Relaxed structures: amorphous Si19Se81

A learned potential made each cell by melting and quenching, and DFT then relaxed it at 0 K.

A cell of the glass, with its volume free (81 Se and 19 Si atoms), relaxed in r2SCAN+rVV10:
100
Lattice="14.483 0 0 0 14.483 0 0 0 14.483" pbc="T T T"
Se 6.315 13.215 0.238
Si 1.046 11.381 0.25
Se 14.041 13.124 0.25
Se 9.605 6.75 0.505
Se 7.639 9.715 0.501
Se 4.493 2.291 0.705
Si 0.432 3.955 0.721
Se 11.939 9.691 1.077
Se 2.136 5.395 1.238
Se 12.808 4.492 1.43
Se 9.311 0.724 1.68
Se 1.171 2.018 1.664
Se 6.439 3.162 1.747
Si 2.977 3.392 1.976
Se 3.083 13.317 1.995
Se 0.671 10.485 2.341
Se 4.293 9.76 2.392
Se 10.512 6.968 2.709
Se 10.41 9.284 2.852
Si 2.721 11.298 2.975
Se 8.568 13.556 3.204
Se 6.286 13.885 3.388
Se 12.495 1.253 3.5
Se 13.627 7.165 3.864
Se 5.91 7.131 4.045
Se 3.706 3.829 4.088
Se 8.2 4.997 4.589
Se 1.476 7.387 4.581
Si 4.625 9.922 4.624
Se 13.378 3.024 4.673
Se 10.166 3.782 4.844
Se 3.903 1.624 5.025
Se 7.694 8.287 5.013
Se 6.824 10.544 4.966
Se 0.484 14.226 5.121
Se 6.118 0.951 5.233
Se 3.041 11.457 5.242
Se 12.607 14.075 5.209
Se 4.342 7.867 5.667
Se 0.813 1.948 5.756
Si 12.877 7.61 5.948
Se 10.614 7.41 6.239
Se 6.968 4.016 6.374
Se 10.075 11.73 6.416
Se 9.231 0.676 6.611
Se 13.319 9.778 6.571
Se 8.145 13.036 6.658
Si 1.354 6.834 6.815
Se 10.405 3.739 7.289
Se 13.788 6.001 7.304
Se 2.858 5.378 7.81
Se 8.498 4.904 7.927
Se 12.769 1.213 7.986
Se 1.896 8.732 7.989
Se 5.083 11.988 8.119
Si 10.698 0.207 8.313
Se 2.861 0.42 8.366
Si 10.714 8.15 8.394
Se 11.098 12.404 8.46
Se 12.687 9.274 8.788
Se 3.037 12.611 8.939
Se 8.791 9.228 9.047
Se 6.116 2.347 9.179
Si 2.938 7.152 9.251
Se 6.568 13.389 9.513
Se 4.937 8.047 9.928
Si 4.272 1.222 10.02
Se 13.077 2.439 10.023
Se 5.574 4.518 10.011
Se 10.754 6.498 10
Se 9.686 1.011 10.192
Si 9.378 8.073 10.936
Se 0.236 13.557 11.146
Si 11.728 1.05 11.198
Se 12.379 13.324 11.236
Se 2.947 2.601 11.276
Se 1.992 6.723 11.297
Se 5.133 13.986 11.271
Si 3.617 8.242 11.8
Se 2.657 10.364 11.769
Se 6.516 10.616 11.796
Se 4.783 3.875 12.104
Se 7.76 7 12.133
Se 10.435 9.576 12.296
Se 10.798 3.928 12.732
Se 0.094 3.936 12.939
Se 7.58 1.713 13.011
Se 12.887 7.077 13.051
Se 0.771 9.775 13.096
Se 0.606 0.096 13.217
Si 6.668 8.784 13.152
Se 9.388 12.746 13.201
Se 11.479 1.741 13.357
Si 12.646 4.901 13.673
Si 7.479 11.576 13.666
Se 4.689 7.785 13.763
Si 11.124 8.197 13.998
Si 8.243 14.409 14.303
Se 7.839 3.604 14.405
Se 3.173 12.131 14.399

A cell of the glass, with its volume free (81 Se and 19 Si atoms), relaxed in r2SCAN+rVV10:
100
Lattice="14.4812 0 0 0 14.4812 0 0 0 14.4812" pbc="T T T"
Se 5.278 3.319 0.135
Se 8.532 0.472 0.252
Se 14.088 6.854 0.326
Se 3.779 10.647 0.513
Se 13.132 12.164 0.704
Se 7.361 11.524 0.841
Se 10.396 4.852 0.996
Si 13.33 14.395 1.043
Se 2.985 5.766 1.154
Si 3.832 1.886 1.254
Se 4.873 14.324 1.414
Se 1.206 7.186 1.947
Se 9.868 13.94 1.924
Se 11.643 1.001 2.188
Se 0.813 14.383 2.226
Se 10.658 10.373 2.37
Se 9.142 6.142 2.559
Se 3.747 9.6 2.626
Se 14.017 3.492 2.71
Si 12.646 11.401 2.809
Se 14.264 9.902 3.29
Si 0.984 1.851 3.378
Se 3.188 2.471 3.367
Se 8.679 2.474 3.477
Se 5.794 14.435 3.623
Se 6.387 2.172 4.038
Se 4.763 11.128 4.048
Se 10.82 6.869 4.06
Se 3.719 5.392 4.259
Si 10.449 9.107 4.259
Se 12.359 12.924 4.525
Se 13.87 4.796 4.734
Se 5.167 7.153 4.674
Se 8.282 11.809 4.652
Se 2.693 12.184 4.804
Se 8.282 9.421 4.885
Se 9.843 3.355 5.263
Si 13.825 10.07 5.512
Se 0.712 1.452 5.589
Se 7.044 6.046 5.649
Se 14.062 12.29 6.034
Si 0.842 3.68 6.125
Se 11.699 9.485 6.158
Se 1.106 8.856 6.329
Se 2.87 4.701 6.423
Se 6.872 12.404 6.436
Se 10.949 1.627 6.516
Se 3.176 13.219 6.766
Se 5.421 8.963 7.312
Si 6.667 7.078 7.66
Se 7.414 1.295 7.83
Se 12.942 6.455 7.802
Si 0.069 8.039 8.19
Se 8.063 13.463 8.151
Si 9.55 1.964 8.291
Se 0.285 3.298 8.31
Se 8.789 7.591 8.402
Se 2.629 11.668 8.56
Se 9.415 4.214 8.82
Se 6.185 3.678 9.071
Se 5.356 5.949 9.139
Se 13.747 9.939 9.125
Si 14.366 5.34 9.216
Se 12.4 14.45 9.201
Se 4.03 2.739 9.265
Se 9.584 11.072 9.251
Se 1.581 6.865 9.419
Se 5.899 9.699 9.531
Si 8.132 9.323 9.69
Se 4.142 12.698 10.008
Se 10.309 0.774 10.138
Se 1.253 0.842 10.593
Se 12.274 8.889 10.664
Se 13.028 12.792 10.696
Se 12.278 3.141 10.973
Si 10.226 4.182 10.99
Se 3.341 3.915 11.196
Se 13.744 4.973 11.368
Si 8.997 11.408 11.448
Si 2.887 13.977 11.437
Se 7.274 12.907 11.7
Se 10.36 6.29 11.84
Se 8.394 9.257 11.954
Si 14.471 14.051 12.017
Se 6.309 6.268 12.098
Se 4.743 0.55 12.309
Se 8.739 3.308 12.506
Se 4.457 7.577 12.506
Se 13.034 9.736 12.697
Se 1.614 12.711 12.897
Si 3.85 2.551 12.976
Se 10.389 12.181 13.05
Se 0.41 8.393 13.164
Se 2.79 6.09 13.346
Se 13.22 0.882 13.46
Si 9.192 5.302 13.57
Si 8.304 12.911 13.738
Se 5.873 10.081 14.15
Se 2.059 2.028 14.28
Se 7.415 6.494 14.284

A cell of the glass, with its volume free (81 Se and 19 Si atoms), relaxed in r2SCAN+rVV10:
100
Lattice="14.5718 0 0 0 14.5718 0 0 0 14.5718" pbc="T T T"
Se 2.677 5.797 0.03
Se 13.871 7.127 0.147
Se 1.55 7.838 0.192
Si 5.303 9.226 0.333
Se 8.691 6.274 0.385
Se 9.43 12.856 0.444
Se 5.795 4.066 0.505
Se 7.541 9.77 0.489
Si 8.08 4.069 0.564
Se 13.649 13.996 0.57
Se 12.329 10.768 0.943
Se 3.71 10.76 1.062
Se 6.52 0.432 1.226
Se 3.049 1.995 1.209
Se 14.084 5.108 1.402
Se 10.232 0.235 1.46
Se 0 10.551 1.598
Si 5.247 2.258 1.768
Se 5.262 7.576 1.913
Se 11.93 4.8 2.218
Si 8.346 1.113 2.437
Si 7.195 8.684 2.45
Se 8.807 3.353 2.603
Si 14.231 14.525 2.719
Se 14.125 2.23 3.098
Se 8.932 7.489 3.335
Se 0.05 8.905 3.314
Se 1.683 13.715 3.372
Se 12.559 13.546 3.943
Se 5.261 2.686 4.046
Se 6.933 10.253 4.088
Se 10.624 10.777 4.138
Se 4.949 13.334 4.149
Se 1.56 2.569 4.275
Se 11.646 5.58 4.441
Se 3.444 9.914 4.403
Se 8.262 0.468 4.631
Si 8.946 9.333 4.697
Si 5.986 0.673 4.876
Se 1.129 10.172 4.911
Se 2.321 6.353 5.032
Si 1.17 13.928 5.589
Se 5.916 7.464 5.74
Si 3.683 8.067 5.72
Se 11.882 2.054 5.844
Se 12.873 4.187 5.86
Se 9.878 12.052 6.011
Se 13.675 12.99 5.969
Se 1.262 1.53 6.34
Si 4.597 13.135 6.398
Se 5.707 5.455 6.901
Se 9.015 8.707 6.891
Se 13.938 7.354 7.007
Se 2.441 12.639 7.014
Se 5.469 0.566 7.105
Si 1.564 6.72 7.147
Se 5.799 11.27 7.06
Se 10.437 10.481 7.618
Se 10.712 1.87 7.892
Se 2.926 8.409 7.851
Se 1.837 4.783 8.323
Se 14.162 10.5 8.834
Se 11.781 0.167 9.139
Si 13.684 8.264 9.08
Se 5.615 6.014 9.251
Si 6.078 11.413 9.303
Se 13.018 4.468 9.469
Se 4.867 3.889 9.671
Se 11.507 8.026 9.727
Se 7.341 13.234 9.815
Se 9.517 4.848 9.947
Se 7.105 9.464 9.964
Se 6.832 2.595 10.096
Si 0.472 5.294 10.092
Se 3.947 11.339 10.192
Se 12.533 11.528 10.203
Se 13.574 0.884 10.432
Si 11.522 5.841 10.46
Se 0.562 7.498 10.68
Se 4.43 0.16 11.162
Se 8.865 10.274 11.335
Se 1.117 3.969 11.818
Si 7.924 12.284 11.821
Se 6.141 1.561 12.046
Si 9.39 4.951 12.22
Se 13.439 11.668 12.307
Se 2.555 0.773 12.388
Se 12.461 1.731 12.429
Se 3.107 5.11 12.403
Si 4.546 10.989 12.353
Se 11.449 5.798 12.739
Se 4.83 8.735 12.739
Se 9.665 13.464 12.703
Se 7.733 6.405 12.792
Se 6.172 12.321 13.276
Se 9.039 2.963 13.354
Se 12.334 9.817 13.389
Se 2.713 11.535 13.603
Se 13.984 1.619 14.117
Se 2.993 14.531 14.565

A cell of the glass, with its volume free (81 Se and 19 Si atoms), relaxed in r2SCAN+rVV10:
100
Lattice="14.4719 0 0 0 14.4719 0 0 0 14.4719" pbc="T T T"
Se 2.465 12.986 0.017
Se 12.539 3.325 0.406
Se 2.51 8.836 0.378
Se 6.033 9.042 0.639
Se 8.944 12.784 0.633
Si 5.976 6.811 1.22
Se 8.063 5.922 1.307
Se 8.301 9.432 1.336
Se 12.292 14.438 1.383
Se 12.476 5.426 1.577
Se 1.489 7.129 1.59
Si 3.343 5.768 1.703
Se 9.363 2.276 1.774
Se 5.157 0.369 2.234
Se 0.165 11.672 2.221
Se 2.42 3.746 2.292
Se 11.638 9.063 2.581
Se 5.791 2.601 2.755
Se 10.653 0.585 2.919
Se 8.486 7.69 2.856
Se 13.943 9.647 3.078
Se 1.581 0.456 3.219
Se 4.878 6.53 3.213
Se 10.978 5.02 3.323
Se 7.95 2.56 3.638
Se 7.772 12.908 3.784
Se 3.772 14.134 3.946
Se 3.263 10.142 4.121
Se 0.227 13.303 4.078
Se 1.464 4.902 4.178
Se 5.589 9.933 4.488
Se 14.169 3.373 4.744
Si 11.096 9.684 4.704
Se 11.466 11.956 4.81
Si 12.545 5.002 4.975
Se 13.692 6.995 5.151
Se 2.31 8.397 5.345
Si 9.226 12.009 5.29
Se 6.182 12.067 5.345
Se 8.912 9.727 5.439
Se 12.295 1.181 5.915
Se 12.02 8.281 6.288
Se 10.475 2.518 6.453
Se 7.635 0.539 6.629
Se 6.329 4.231 6.593
Se 11.331 4.706 6.887
Se 3.244 12.355 6.944
Se 14.121 11.633 7.089
Se 9.195 13.318 7.206
Se 1.103 0.711 7.284
Se 2.458 4.117 7.378
Se 1.862 8.856 7.631
Se 7.706 7.245 7.823
Si 1.282 12.99 7.928
Si 4.599 3.675 8.006
Se 13.41 1.124 8.059
Se 4.439 1.402 8.171
Si 7.1 5.158 8.534
Se 5.018 12.399 8.512
Se 6.676 0.985 8.757
Se 3.368 7.446 8.787
Se 14.245 6.114 8.921
Si 1.998 5.614 9.055
Se 5.285 10.178 9.194
Se 9.225 10.151 9.291
Si 13.567 11.646 9.296
Se 8.735 3.939 9.584
Si 8.892 7.941 9.663
Se 11.643 12.745 9.826
Se 5.247 4.842 9.879
Se 10.894 6.898 10.036
Se 13.097 9.571 10.114
Se 0.928 12.724 10.167
Si 11.114 10.641 10.525
Si 14.264 5.063 10.95
Se 12.813 3.273 11.019
Se 2.019 4.611 11.14
Si 9.342 5.577 11.07
Se 4.661 10.359 11.447
Se 3.862 14.381 11.367
Se 7.738 7.167 11.503
Se 2.328 10.001 11.582
Se 7.258 12.565 11.753
Se 10.378 0.269 12.586
Se 2.23 7.95 12.632
Se 0.422 0.925 12.731
Se 13.397 6.277 12.706
Se 10.406 10.405 12.665
Si 5.527 13.687 12.727
Si 12.123 4.392 12.87
Se 9.862 4.546 13.018
Si 2.57 0.38 13.196
Si 8.353 13.952 13.234
Se 6.705 1.008 13.596
Se 12.223 11.467 13.755
Se 3.316 2.348 14.048
Se 4.604 5.625 14.283
Si 10.996 13.323 14.308
Se 0.915 2.728 14.375
Se 4.732 12.285 14.376

A cell of the glass, with its volume free (81 Se and 19 Si atoms), relaxed in r2SCAN+rVV10:
100
Lattice="14.624 0 0 0 14.624 0 0 0 14.624" pbc="T T T"
Se 7.808 13.249 0.014
Se 0.606 1.665 0.058
Se 10.018 12.456 0.082
Se 4.573 4.404 0.192
Se 5.533 7.781 0.248
Se 3.719 12.769 0.612
Se 6.102 9.94 0.661
Si 4.146 2.278 0.893
Se 11.432 2.711 1.078
Se 7.848 3.294 1.14
Si 14.034 7.602 1.124
Se 1.678 7.861 1.08
Se 9.869 10.335 1.113
Se 9.427 1.54 1.261
Se 13.257 5.475 1.407
Se 14.207 0.154 1.566
Se 4.068 10.723 1.668
Se 5.878 1.016 1.764
Se 5.983 6.72 2.478
Se 4.14 14.167 2.468
Se 2.631 2.262 2.625
Se 13.049 8.947 2.674
Se 1.127 11.551 2.944
Se 2.287 4.607 3.103
Si 9.279 10.836 3.249
Si 12.048 2.662 3.279
Se 1.985 7.908 3.429
Se 14.033 1.522 3.461
Se 7.791 12.57 3.46
Si 0.379 9.525 3.683
Se 6.375 8.46 3.852
Se 8.744 8.795 4.158
Se 10.324 1.871 4.545
Se 12.616 4.465 4.618
Se 5.674 3.702 4.678
Se 10.887 11.594 4.713
Si 3.479 4.284 5.017
Si 1.567 11.637 5.188
Si 8.956 12.595 5.46
Se 0.14 9.968 5.901
Se 3.723 11.2 5.862
Se 1.27 13.744 5.942
Si 11.733 2.902 6.043
Se 4.973 0.097 6.217
Se 2.305 2.751 6.272
Se 11.688 7.578 6.266
Se 3.79 6.076 6.435
Si 5.675 4.78 6.716
Se 13.355 1.497 6.846
Si 3.336 13.239 6.81
Se 9.377 14.394 6.797
Se 7.618 11.413 6.886
Se 7.517 6.045 7.188
Si 3.995 1.77 7.451
Se 13.495 6.88 7.537
Se 6.285 8.073 7.611
Se 11.171 9.384 7.739
Se 10.91 3.765 7.983
Se 5.612 3.154 8.322
Si 8.279 13.066 8.306
Si 12.675 2.495 8.762
Se 1.739 9.434 9.009
Se 2.678 0.853 9.13
Se 3.245 13.167 9.083
Se 7.386 9.246 9.231
Se 10.55 7.925 9.424
Se 6.671 14.159 9.489
Se 14.439 3.594 9.696
Se 12.493 6.533 9.673
Se 3.899 9.881 9.862
Se 9.575 12.294 10.022
Se 11.941 0.898 10.228
Se 9.706 1.739 10.353
Se 0.042 12.454 10.649
Se 4.412 6.11 10.657
Se 0.631 8.697 10.956
Se 3.364 4.006 11.095
Si 8.06 13.562 11.185
Se 6.412 8.759 11.383
Se 6.446 5.294 11.77
Si 1.093 10.777 11.817
Se 12.664 12.01 11.842
Si 13.877 3.437 11.925
Se 3.36 11.011 11.908
Se 9.047 0.677 12.34
Se 11.896 4.486 12.486
Si 5.031 3.729 12.621
Se 9.773 7.356 12.589
Se 8.354 9.228 12.602
Se 13.89 1.27 12.697
Se 5.604 1.531 12.673
Se 6.806 12.383 12.686
Se 0.743 4.806 12.981
Se 3.355 1.191 13.626
Se 13.367 7.936 13.584
Se 8.448 4.102 13.651
Si 13.391 5.642 13.751
Se 13.461 12.499 13.972
Se 0.621 10.92 14.073
Se 9.423 6.124 14.521

A cell of the glass, with its volume free (81 Se and 19 Si atoms), relaxed in r2SCAN+rVV10:
100
Lattice="14.6446 0 0 0 14.6446 0 0 0 14.6446" pbc="T T T"
Se 13.309 4.554 0.101
Se 0.93 7.559 0.238
Si 0.192 2.946 0.668
Si 13.244 10.991 0.749
Se 4.275 7.088 1.141
Se 2.193 3.974 1.201
Se 0.837 11.086 1.272
Se 12.15 12.836 1.473
Se 8.764 11.095 1.693
Se 5.683 2.378 1.805
Se 6.294 6.125 1.79
Se 12.026 9.326 1.775
Se 7.919 1.618 1.927
Si 12.933 4.086 2.291
Se 5.878 13.256 2.43
Se 13.828 1.958 2.461
Si 10.906 11.179 2.496
Se 10.75 4.259 2.802
Se 5.664 4.293 3.12
Se 3.6 10.326 3.052
Se 2.383 13.947 3.085
Si 1.597 4.706 3.309
Se 5.838 9.506 3.318
Si 7.678 12.208 3.392
Se 14.12 5.512 3.636
Si 4.077 12.489 3.615
Si 7.964 1.093 4.161
Se 2.831 6.46 4.165
Se 9.15 13.764 4.286
Se 11.127 2.945 4.8
Se 2.218 3.069 4.779
Se 11.007 11.224 4.786
Se 12.406 9.294 5.018
Se 6.956 10.734 5.001
Se 5.873 1.091 5.111
Se 0.172 11.967 5.348
Si 1.916 13.473 5.27
Se 8.96 2.642 5.538
Si 2.995 4.921 5.843
Se 3.961 12.666 5.903
Se 9.996 7.261 6.192
Se 1.102 0.429 6.664
Se 7.795 6.484 6.683
Se 5.055 4.62 6.82
Se 12.117 13.78 7.046
Si 14.346 13.312 7.132
Se 6.554 1.019 7.401
Se 4.71 8.68 7.404
Se 12.642 9.538 7.395
Se 0.074 8.588 7.549
Se 8.863 12.709 7.472
Se 1.687 10.393 7.619
Se 1.758 5.531 7.66
Se 13.028 2.516 7.77
Se 6.636 13.437 8.019
Si 10.554 6.388 8.235
Se 9.764 4.267 8.573
Si 3.669 4.775 8.641
Se 6.577 9.523 8.579
Si 12.33 0.569 8.805
Se 12.759 6.085 8.767
Si 7.553 7.46 8.77
Se 9.454 11.068 9.024
Si 11.95 3.977 9.134
Se 3.098 9.177 9.056
Se 0.191 12.429 9.185
Se 3.409 2.634 9.41
Se 10.204 0.809 9.665
Se 9.575 7.788 9.783
Se 1.215 2.989 10.221
Se 6.689 5.849 10.166
Se 4.363 6.256 10.281
Se 13.927 14.467 10.254
Se 11.077 11.846 10.573
Se 4.24 13.342 10.813
Se 12.382 3.463 11.33
Se 1.231 6.462 11.257
Se 6.579 13.269 11.258
Si 10.736 1.889 11.616
Se 3.633 0.447 12.215
Se 8.734 2.879 12.211
Se 1.443 4.22 12.153
Se 6.597 9.414 12.32
Se 2.398 9.682 12.495
Se 10.194 11.807 12.722
Se 10.546 6.012 12.918
Si 2.26 7.449 13.034
Se 13.439 10.41 13.192
Se 11.558 0.579 13.293
Se 9.523 13.977 13.333
Se 0.358 1.61 13.464
Se 4.199 6.349 13.483
Se 6.578 12.94 13.579
Se 7.334 7.696 13.741
Se 5.477 10.862 13.768
Se 9.706 4.064 13.984
Si 0.777 9.7 14.092
Se 9.629 7.739 14.207
Se 0.814 14.127 14.344
Se 3.207 14.147 14.305
